Relaxed structures from a DFT study of CFO adsorbed on Ir(111)

They can include metastable forms and reference structures, such as a clean host or a free molecule. Learned potentials proposed many of the starting structures, and made any amorphous part.

A slab (CFIr96O), relaxed in rev-vdW-DF2 with the first 64 atoms held:
99
Lattice="10.9144 0 0 -5.4572 9.4522 0 0 0 27.5" pbc="T T F"
Ir 1.364 0.788 6
Ir 4.093 0.788 6
Ir 6.822 0.788 6
Ir 9.55 0.788 6
Ir 0 3.151 6
Ir 2.729 3.151 6
Ir 5.457 3.151 6
Ir 8.186 3.151 6
Ir -1.364 5.514 6
Ir 1.364 5.514 6
Ir 4.093 5.514 6
Ir 6.822 5.514 6
Ir -2.729 7.877 6
Ir 0 7.877 6
Ir 2.729 7.877 6
Ir 5.457 7.877 6
Ir 0 0 8.228
Ir 2.729 0 8.228
Ir 5.457 0 8.228
Ir 8.186 0 8.228
Ir -1.364 2.363 8.228
Ir 1.364 2.363 8.228
Ir 4.093 2.363 8.228
Ir 6.822 2.363 8.228
Ir -2.729 4.726 8.228
Ir 0 4.726 8.228
Ir 2.729 4.726 8.228
Ir 5.457 4.726 8.228
Ir -4.093 7.089 8.228
Ir -1.364 7.089 8.228
Ir 1.364 7.089 8.228
Ir 4.093 7.089 8.228
Ir 0 1.575 10.456
Ir 2.729 1.575 10.456
Ir 5.457 1.575 10.456
Ir 8.186 1.575 10.456
Ir -1.364 3.938 10.456
Ir 1.364 3.938 10.456
Ir 4.093 3.938 10.456
Ir 6.822 3.938 10.456
Ir -2.729 6.301 10.456
Ir 0 6.301 10.456
Ir 2.729 6.301 10.456
Ir 5.457 6.301 10.456
Ir -4.093 8.665 10.456
Ir -1.364 8.665 10.456
Ir 1.364 8.665 10.456
Ir 4.093 8.665 10.456
Ir 1.364 0.788 12.684
Ir 4.093 0.788 12.684
Ir 6.822 0.788 12.684
Ir 9.55 0.788 12.684
Ir 0 3.151 12.684
Ir 2.729 3.151 12.684
Ir 5.457 3.151 12.684
Ir 8.186 3.151 12.684
Ir -1.364 5.514 12.684
Ir 1.364 5.514 12.684
Ir 4.093 5.514 12.684
Ir 6.822 5.514 12.684
Ir -2.729 7.877 12.684
Ir 0 7.877 12.684
Ir 2.729 7.877 12.684
Ir 5.457 7.877 12.684
Ir 0.007 0.015 14.913
Ir 2.728 0.003 14.899
Ir -1.356 2.356 14.905
Ir 1.354 2.353 14.907
Ir 4.091 2.36 14.903
Ir 6.828 2.363 14.897
Ir -2.706 4.713 14.942
Ir -0.005 4.712 14.918
Ir 2.728 4.719 14.892
Ir 5.466 4.729 14.895
Ir -4.088 7.093 14.908
Ir -1.36 7.086 14.899
Ir 1.368 7.085 14.897
Ir 4.103 7.097 14.897
Ir 0.002 9.45 14.897
Ir 2.74 9.451 14.893
Ir 8.148 1.549 17.063
Ir 2.754 1.569 17.085
Ir 5.464 1.57 17.079
Ir 4.11 3.937 17.079
Ir 6.813 3.934 17.081
Ir -1.371 3.951 17.144
Ir 1.42 3.958 17.06
Ir -2.722 6.316 17.085
Ir 0.018 6.313 17.079
Ir 2.745 6.298 17.079
Ir 5.465 6.299 17.081
Ir -4.08 8.662 17.086
Ir -1.354 8.66 17.083
Ir 1.373 8.653 17.08
Ir 4.097 8.652 17.076
Ir 0.011 1.574 17.229
C -0.399 2.255 19.031
O -1.017 3.333 19.207
F -0.061 1.613 20.153

A slab (CFIr96O), relaxed in rev-vdW-DF2 with the first 64 atoms held:
99
Lattice="10.9144 0 0 -5.4572 9.4522 0 0 0 27.5" pbc="T T F"
Ir 1.364 0.788 6
Ir 4.093 0.788 6
Ir 6.822 0.788 6
Ir 9.55 0.788 6
Ir 0 3.151 6
Ir 2.729 3.151 6
Ir 5.457 3.151 6
Ir 8.186 3.151 6
Ir -1.364 5.514 6
Ir 1.364 5.514 6
Ir 4.093 5.514 6
Ir 6.822 5.514 6
Ir -2.729 7.877 6
Ir 0 7.877 6
Ir 2.729 7.877 6
Ir 5.457 7.877 6
Ir 0 0 8.228
Ir 2.729 0 8.228
Ir 5.457 0 8.228
Ir 8.186 0 8.228
Ir -1.364 2.363 8.228
Ir 1.364 2.363 8.228
Ir 4.093 2.363 8.228
Ir 6.822 2.363 8.228
Ir -2.729 4.726 8.228
Ir 0 4.726 8.228
Ir 2.729 4.726 8.228
Ir 5.457 4.726 8.228
Ir -4.093 7.089 8.228
Ir -1.364 7.089 8.228
Ir 1.364 7.089 8.228
Ir 4.093 7.089 8.228
Ir 0 1.575 10.456
Ir 2.729 1.575 10.456
Ir 5.457 1.575 10.456
Ir 8.186 1.575 10.456
Ir -1.364 3.938 10.456
Ir 1.364 3.938 10.456
Ir 4.093 3.938 10.456
Ir 6.822 3.938 10.456
Ir -2.729 6.301 10.456
Ir 0 6.301 10.456
Ir 2.729 6.301 10.456
Ir 5.457 6.301 10.456
Ir -4.093 8.665 10.456
Ir -1.364 8.665 10.456
Ir 1.364 8.665 10.456
Ir 4.093 8.665 10.456
Ir 1.364 0.788 12.684
Ir 4.093 0.788 12.684
Ir 6.822 0.788 12.684
Ir 9.55 0.788 12.684
Ir 0 3.151 12.684
Ir 2.729 3.151 12.684
Ir 5.457 3.151 12.684
Ir 8.186 3.151 12.684
Ir -1.364 5.514 12.684
Ir 1.364 5.514 12.684
Ir 4.093 5.514 12.684
Ir 6.822 5.514 12.684
Ir -2.729 7.877 12.684
Ir 0 7.877 12.684
Ir 2.729 7.877 12.684
Ir 5.457 7.877 12.684
Ir 0.007 0.004 14.905
Ir 2.731 0.001 14.891
Ir 1.355 2.349 14.916
Ir -1.349 2.352 14.905
Ir 4.087 2.361 14.899
Ir 6.83 2.358 14.896
Ir -2.723 4.72 14.902
Ir 0.003 4.714 14.901
Ir 2.727 4.721 14.902
Ir 5.454 4.726 14.894
Ir -4.092 7.089 14.899
Ir -1.358 7.083 14.897
Ir 1.37 7.087 14.9
Ir 4.099 7.109 14.942
Ir 0.005 9.45 14.898
Ir 2.75 9.445 14.917
Ir 2.754 1.566 17.078
Ir 5.464 1.569 17.078
Ir 8.151 1.595 17.062
Ir -1.358 3.943 17.084
Ir 1.37 3.93 17.085
Ir 4.101 3.93 17.079
Ir 6.825 3.934 17.08
Ir -2.715 6.287 17.081
Ir 0.014 6.29 17.081
Ir 2.727 6.279 17.087
Ir 5.476 6.277 17.081
Ir -4.034 8.625 17.064
Ir 4.098 8.637 17.139
Ir -1.348 8.657 17.081
Ir 1.357 8.652 17.081
Ir 0.007 1.563 17.227
C -0.381 0.875 19.029
O 4.46 9.249 19.207
F -0.007 1.498 20.151

A slab (CFIr96O), relaxed in rev-vdW-DF2 with the first 64 atoms held:
99
Lattice="10.9144 0 0 -5.4572 9.4522 0 0 0 27.5" pbc="T T F"
Ir 1.364 0.788 6
Ir 4.093 0.788 6
Ir 6.822 0.788 6
Ir 9.55 0.788 6
Ir 0 3.151 6
Ir 2.729 3.151 6
Ir 5.457 3.151 6
Ir 8.186 3.151 6
Ir -1.364 5.514 6
Ir 1.364 5.514 6
Ir 4.093 5.514 6
Ir 6.822 5.514 6
Ir -2.729 7.877 6
Ir 0 7.877 6
Ir 2.729 7.877 6
Ir 5.457 7.877 6
Ir 0 0 8.228
Ir 2.729 0 8.228
Ir 5.457 0 8.228
Ir 8.186 0 8.228
Ir -1.364 2.363 8.228
Ir 1.364 2.363 8.228
Ir 4.093 2.363 8.228
Ir 6.822 2.363 8.228
Ir -2.729 4.726 8.228
Ir 0 4.726 8.228
Ir 2.729 4.726 8.228
Ir 5.457 4.726 8.228
Ir -4.093 7.089 8.228
Ir -1.364 7.089 8.228
Ir 1.364 7.089 8.228
Ir 4.093 7.089 8.228
Ir 0 1.575 10.456
Ir 2.729 1.575 10.456
Ir 5.457 1.575 10.456
Ir 8.186 1.575 10.456
Ir -1.364 3.938 10.456
Ir 1.364 3.938 10.456
Ir 4.093 3.938 10.456
Ir 6.822 3.938 10.456
Ir -2.729 6.301 10.456
Ir 0 6.301 10.456
Ir 2.729 6.301 10.456
Ir 5.457 6.301 10.456
Ir -4.093 8.665 10.456
Ir -1.364 8.665 10.456
Ir 1.364 8.665 10.456
Ir 4.093 8.665 10.456
Ir 1.364 0.788 12.684
Ir 4.093 0.788 12.684
Ir 6.822 0.788 12.684
Ir 9.55 0.788 12.684
Ir 0 3.151 12.684
Ir 2.729 3.151 12.684
Ir 5.457 3.151 12.684
Ir 8.186 3.151 12.684
Ir -1.364 5.514 12.684
Ir 1.364 5.514 12.684
Ir 4.093 5.514 12.684
Ir 6.822 5.514 12.684
Ir -2.729 7.877 12.684
Ir 0 7.877 12.684
Ir 2.729 7.877 12.684
Ir 5.457 7.877 12.684
Ir 2.734 0.02 14.942
Ir 5.458 0 14.899
Ir -1.36 2.361 14.898
Ir 1.385 2.357 14.917
Ir 4.1 2.368 14.905
Ir 6.823 2.364 14.891
Ir 0.009 4.722 14.896
Ir 2.743 4.715 14.905
Ir 5.447 4.713 14.916
Ir 8.179 4.724 14.899
Ir -1.367 7.089 14.894
Ir 1.369 7.083 14.902
Ir 4.096 7.078 14.901
Ir 6.82 7.084 14.902
Ir 2.734 9.447 14.897
Ir -5.452 9.451 14.9
Ir 2.733 1.549 17.139
Ir 5.515 1.537 17.064
Ir -0.008 1.563 17.081
Ir 8.202 1.569 17.081
Ir -1.358 3.932 17.078
Ir 6.846 3.93 17.078
Ir 1.329 3.958 17.062
Ir -2.721 6.294 17.079
Ir 0.003 6.297 17.08
Ir 2.734 6.307 17.084
Ir 5.462 6.294 17.085
Ir -4.096 8.643 17.087
Ir -1.346 8.641 17.08
Ir 1.377 8.651 17.081
Ir 4.106 8.654 17.081
Ir 4.1 3.926 17.227
C 3.711 3.238 19.03
O 3.092 2.162 19.207
F 4.088 3.859 20.151

A slab (CFIr96O), relaxed in rev-vdW-DF2 with the first 64 atoms held:
99
Lattice="10.9144 0 0 -5.4572 9.4522 0 0 0 27.5" pbc="T T F"
Ir 1.364 0.788 6
Ir 4.093 0.788 6
Ir 6.822 0.788 6
Ir 9.55 0.788 6
Ir 0 3.151 6
Ir 2.729 3.151 6
Ir 5.457 3.151 6
Ir 8.186 3.151 6
Ir -1.364 5.514 6
Ir 1.364 5.514 6
Ir 4.093 5.514 6
Ir 6.822 5.514 6
Ir -2.729 7.877 6
Ir 0 7.877 6
Ir 2.729 7.877 6
Ir 5.457 7.877 6
Ir 0 0 8.228
Ir 2.729 0 8.228
Ir 5.457 0 8.228
Ir 8.186 0 8.228
Ir -1.364 2.363 8.228
Ir 1.364 2.363 8.228
Ir 4.093 2.363 8.228
Ir 6.822 2.363 8.228
Ir -2.729 4.726 8.228
Ir 0 4.726 8.228
Ir 2.729 4.726 8.228
Ir 5.457 4.726 8.228
Ir -4.093 7.089 8.228
Ir -1.364 7.089 8.228
Ir 1.364 7.089 8.228
Ir 4.093 7.089 8.228
Ir 0 1.575 10.456
Ir 2.729 1.575 10.456
Ir 5.457 1.575 10.456
Ir 8.186 1.575 10.456
Ir -1.364 3.938 10.456
Ir 1.364 3.938 10.456
Ir 4.093 3.938 10.456
Ir 6.822 3.938 10.456
Ir -2.729 6.301 10.456
Ir 0 6.301 10.456
Ir 2.729 6.301 10.456
Ir 5.457 6.301 10.456
Ir -4.093 8.665 10.456
Ir -1.364 8.665 10.456
Ir 1.364 8.665 10.456
Ir 4.093 8.665 10.456
Ir 1.364 0.788 12.684
Ir 4.093 0.788 12.684
Ir 6.822 0.788 12.684
Ir 9.55 0.788 12.684
Ir 0 3.151 12.684
Ir 2.729 3.151 12.684
Ir 5.457 3.151 12.684
Ir 8.186 3.151 12.684
Ir -1.364 5.514 12.684
Ir 1.364 5.514 12.684
Ir 4.093 5.514 12.684
Ir 6.822 5.514 12.684
Ir -2.729 7.877 12.684
Ir 0 7.877 12.684
Ir 2.729 7.877 12.684
Ir 5.457 7.877 12.684
Ir -1.361 2.364 14.896
Ir 1.367 2.361 14.904
Ir 4.097 2.361 14.896
Ir 6.825 2.361 14.9
Ir -2.715 4.728 14.898
Ir 0.001 4.728 14.892
Ir 2.731 4.726 14.897
Ir 5.466 4.726 14.898
Ir -4.08 7.087 14.899
Ir -1.361 7.077 14.902
Ir 1.356 7.082 14.899
Ir 4.095 7.083 14.907
Ir -5.45 9.445 14.896
Ir -2.712 9.439 14.924
Ir -0.009 9.437 14.926
Ir 2.725 9.444 14.895
Ir 0.009 1.561 17.079
Ir 2.731 1.596 17.079
Ir 5.48 1.592 17.079
Ir 8.197 1.562 17.079
Ir -1.35 3.889 17.069
Ir 1.377 3.933 17.086
Ir 4.107 3.936 17.079
Ir 6.83 3.933 17.084
Ir 2.732 6.291 17.082
Ir 5.479 6.289 17.081
Ir -4.106 8.664 17.076
Ir -1.359 8.71 17.126
Ir 1.4 8.663 17.074
Ir 4.103 8.655 17.081
Ir -2.728 6.276 17.172
Ir 0.025 6.273 17.175
C -1.331 6.708 18.752
O -1.348 7.962 19.087
F -1.343 5.88 19.826
